Relaxed structures: P63mc CdS(11-20) on P-1 Te3SeO8(001)

2 cells of CdS(11-20) on 3 of Te3SeO8(001), with [1-10-1] along [110]; the film is strained by +0.6% and −4.4% in the plane and +2.2% along its normal. The learned potential PET-MAD placed the film on the substrate, for up to three pairs of terminations. DFT then relaxed up to 6 Å on each side of the interface, with the rest of the substrate held and the rest of the film rigid, and the same atoms of each slab alone.

The interface (36 Cd, 96 O, 36 S, 12 Se and 36 Te atoms), relaxed in r2SCAN+rVV10:
216
Lattice="7.1945 6.4616 0 -7.2652 6.4616 0 0 0 53.76" pbc="T T F"
O -5.467 7.445 6.782
O -0.647 7.445 6.782
O 4.173 7.445 6.782
Se -1.789 2.131 7.052
Se -4.235 8.593 7.052
Se 0.585 8.593 7.052
O -2.673 3.495 7.61
O 2.147 3.495 7.61
O -0.298 9.957 7.61
Te -6.501 6.082 8.14
Te -1.681 6.082 8.14
Te 3.139 6.082 8.14
O -4.908 5.043 8.182
O -0.088 5.043 8.182
O 4.732 5.043 8.182
O -1.019 1.571 8.454
O -3.465 8.032 8.454
O 1.355 8.032 8.454
Te -3.919 3.761 9.43
Te 0.901 3.761 9.43
Te -1.545 10.222 9.43
O -5.982 7.267 9.574
O -1.162 7.267 9.574
O 3.658 7.267 9.574
O -2.637 5.163 9.69
O 2.183 5.163 9.69
O -0.263 11.625 9.69
O -2.482 2.853 10.832
O 2.338 2.853 10.832
Te -4.441 7.464 10.784
Te 0.379 7.464 10.784
Te 5.199 7.464 10.784
O -0.107 9.314 10.832
O -4.779 4.709 11.002
O 0.04 4.709 11.002
O 4.86 4.709 11.002
O -5.572 6.943 12.253
O -0.752 6.943 12.253
O 4.068 6.943 12.253
O -0.581 2.311 12.375
O -3.027 8.773 12.375
O 1.793 8.773 12.375
Te -1.088 4.142 12.454
Te 3.732 4.142 12.454
Te 1.287 10.604 12.454
O -2.908 6.478 13.541
O 1.912 6.478 13.541
O 6.732 6.478 13.541
O -4.37 4.356 13.641
O 0.45 4.356 13.641
O -1.995 10.817 13.641
Te 0.82 1.391 13.809
Te -1.626 7.853 13.809
Te 3.194 7.853 13.809
O -2.06 3.561 14.766
O 2.76 3.561 14.766
O 0.315 10.023 14.766
O -5.448 6.553 15.015
O -0.628 6.553 15.015
O 4.191 6.553 15.015
Te -3.853 5.529 15.066
Te 0.967 5.529 15.066
Te 5.787 5.529 15.066
O -0.425 1.631 15.65
O -2.871 8.092 15.65
O 1.949 8.092 15.65
Se -1.323 3.005 16.201
Se -3.768 9.466 16.201
Se 1.052 9.466 16.201
O -0.074 4.161 16.445
O -2.519 10.622 16.445
O 2.301 10.622 16.445
O -2.829 5.749 17.954
O 1.991 5.749 17.954
O -0.454 12.21 17.954
Se -6.4 6.904 18.198
Se -1.58 6.904 18.198
Se 3.24 6.904 18.198
O -0.032 1.817 18.749
O -2.477 8.279 18.749
O 2.343 8.279 18.749
Te -3.87 4.381 19.333
Te 0.95 4.381 19.333
Te -1.495 10.842 19.333
O -2.274 3.357 19.384
O 2.546 3.357 19.384
O 0.101 9.818 19.384
O -5.663 6.348 19.633
O -0.843 6.348 19.633
O 3.977 6.348 19.633
Te -1.277 2.057 20.589
Te -3.722 8.518 20.589
Te 1.098 8.518 20.589
O -3.353 5.554 20.758
O 1.467 5.554 20.758
O -0.978 12.015 20.758
O 0.006 3.431 20.858
O -2.44 9.893 20.858
O 2.38 9.893 20.858
Te -1.815 5.767 21.944
Te 3.005 5.767 21.944
Te 0.56 12.229 21.944
O 0.124 1.137 22.023
O -2.321 7.598 22.023
O 2.499 7.598 22.023
O -2.15 2.966 22.146
O 2.67 2.966 22.146
O 0.224 9.428 22.146
O -2.927 5.238 23.4
O 1.877 5.233 23.429
O -0.573 11.651 23.377
O 4.493 7.042 23.487
Te 1.563 2.469 23.615
O -0.436 7.028 23.561
O -5.215 7.098 23.564
Te -0.909 8.888 23.585
Te 3.914 8.868 23.616
O -5.122 4.824 24.652
O 4.572 4.763 24.701
O 0.653 9.154 24.703
O -0.248 4.643 24.776
O -1.751 2.596 24.855
Te 5.87 6.158 24.941
O -4.195 9.138 24.867
Te 0.958 6.119 25.004
Te -3.809 6.186 24.956
O 2.947 8.186 25.579
O -1.827 8.373 26.013
O -2.906 4.818 26.131
O 0.561 2.045 26.163
O 2.085 4.941 26.236
Te 1.176 10.294 26.157
O -0.45 11.259 26.195
Te -1.305 3.823 26.265
Te 3.657 3.884 26.252
O -5.116 6.479 26.692
O 4.679 6.458 26.724
O -0.409 6.225 26.769
Se 3.43 7.597 27.121
O 0.477 8.602 27.34
Se -1 7.752 27.356
Se 1.378 1.346 27.465
O 2.676 2.464 27.75
O 4.313 8.931 27.683
S -3.573 6.339 29.74
S -0.628 3.307 29.797
S -1.105 9.758 29.806
S 3.618 6.492 29.91
Cd -3.413 8.81 30.002
Cd 4.252 8.911 30.089
Cd -1.348 5.58 30.393
Cd 5.808 5.612 30.455
Cd -4.615 5.79 31.95
Cd 0.15 9.105 31.877
S 2.637 9.713 31.908
Cd 0.243 2.636 32.043
S 2.675 3.284 32.03
Cd 2.548 5.819 32.051
S -7.032 6.551 32.069
S 0.145 6.577 32.097
S -1 3.298 34.141
S -3.468 6.524 34.102
S 3.799 6.536 34.135
Cd -3.388 9.06 34.143
Cd 3.747 9.073 34.094
S -0.959 9.755 34.1
Cd -1.051 5.828 34.194
Cd 6.219 5.818 34.173
Cd 0.23 2.609 36.248
S 2.653 3.308 36.248
Cd -4.599 5.84 36.247
Cd 2.631 5.84 36.247
S -7.035 6.537 36.247
S 0.195 6.537 36.247
Cd 0.195 9.07 36.248
S 2.618 9.77 36.248
S -0.962 3.308 38.368
Cd -0.984 5.84 38.367
Cd 6.245 5.84 38.367
S -3.42 6.537 38.367
S 3.81 6.537 38.367
Cd -3.42 9.07 38.368
Cd 3.81 9.07 38.368
S -0.997 9.77 38.368
Cd 0.23 2.609 40.488
S 2.653 3.308 40.488
Cd -4.599 5.84 40.487
Cd 2.631 5.84 40.487
S -7.035 6.537 40.487
S 0.195 6.537 40.487
Cd 0.195 9.07 40.488
S 2.618 9.77 40.488
S -0.933 3.278 42.631
Cd -1.026 5.815 42.555
Cd 6.203 5.815 42.555
S -3.451 6.508 42.638
S 3.779 6.508 42.638
Cd -3.394 9.045 42.557
Cd 3.836 9.045 42.557
S -0.969 9.74 42.631
S 2.692 3.284 44.679
S -7.076 6.52 44.676
S 0.154 6.52 44.676
S 2.656 9.746 44.679
Cd 0.25 2.607 44.801
Cd -4.639 5.831 44.807
Cd 2.591 5.831 44.807
Cd 0.214 9.068 44.801
Cd -1.406 5.529 46.352
Cd 5.824 5.529 46.352
Cd -3.011 8.755 46.355
Cd 4.219 8.754 46.355
S -0.807 3.236 46.978
S -3.579 6.455 46.985
S 3.651 6.455 46.985
S -0.843 9.697 46.978

The strained slab of P63mc CdS(11-20) alone (36 Cd and 36 S atoms), relaxed in r2SCAN+rVV10:
72
Lattice="7.1945 6.4616 0 -7.2652 6.4616 0 0 0 30.24" pbc="T T F"
S -0.804 3.236 6.507
S -3.571 6.457 6.503
S 3.659 6.457 6.504
S -0.84 9.697 6.508
Cd -1.398 5.531 7.13
Cd 5.832 5.53 7.13
Cd -3.008 8.756 7.14
Cd 4.222 8.757 7.14
Cd 0.255 2.605 8.682
Cd -4.629 5.832 8.682
Cd 2.601 5.833 8.682
Cd 0.219 9.067 8.682
S 2.693 3.288 8.813
S -7.067 6.521 8.809
S 0.162 6.52 8.809
S 2.658 9.749 8.814
S -0.929 3.278 10.856
Cd -1.019 5.811 10.929
Cd 6.212 5.812 10.928
S -3.443 6.508 10.853
S 3.787 6.507 10.852
Cd -3.388 9.042 10.931
Cd 3.843 9.042 10.931
S -0.965 9.739 10.857
Cd 0.234 2.605 13
S 2.656 3.305 12.999
Cd -4.596 5.836 12.999
Cd 2.634 5.836 12.999
S -7.032 6.533 12.999
S 0.198 6.533 12.999
Cd 0.198 9.066 13
S 2.621 9.766 12.999
S -0.959 3.305 15.12
Cd -0.981 5.836 15.119
Cd 6.249 5.836 15.119
S -3.417 6.533 15.119
S 3.813 6.533 15.119
Cd -3.417 9.066 15.12
Cd 3.813 9.066 15.12
S -0.994 9.766 15.12
Cd 0.234 2.605 17.24
S 2.656 3.305 17.239
Cd -4.596 5.836 17.239
Cd 2.634 5.836 17.239
S -7.032 6.533 17.239
S 0.198 6.533 17.239
Cd 0.198 9.066 17.24
S 2.621 9.766 17.239
Cd -1.023 5.811 19.307
Cd 6.207 5.811 19.307
Cd -3.391 9.041 19.309
Cd 3.839 9.041 19.309
S -0.93 3.275 19.383
S -3.448 6.504 19.39
S 3.782 6.504 19.39
S -0.966 9.736 19.383
S 2.695 3.28 21.431
S -7.073 6.517 21.428
S 0.157 6.517 21.428
S 2.66 9.742 21.431
Cd 0.253 2.603 21.553
Cd -4.636 5.827 21.559
Cd 2.594 5.827 21.559
Cd 0.218 9.065 21.553
Cd -1.403 5.526 23.104
Cd 5.827 5.526 23.104
Cd -3.008 8.751 23.107
Cd 4.222 8.751 23.107
S -0.804 3.232 23.73
S -3.575 6.452 23.737
S 3.654 6.452 23.737
S -0.84 9.694 23.73
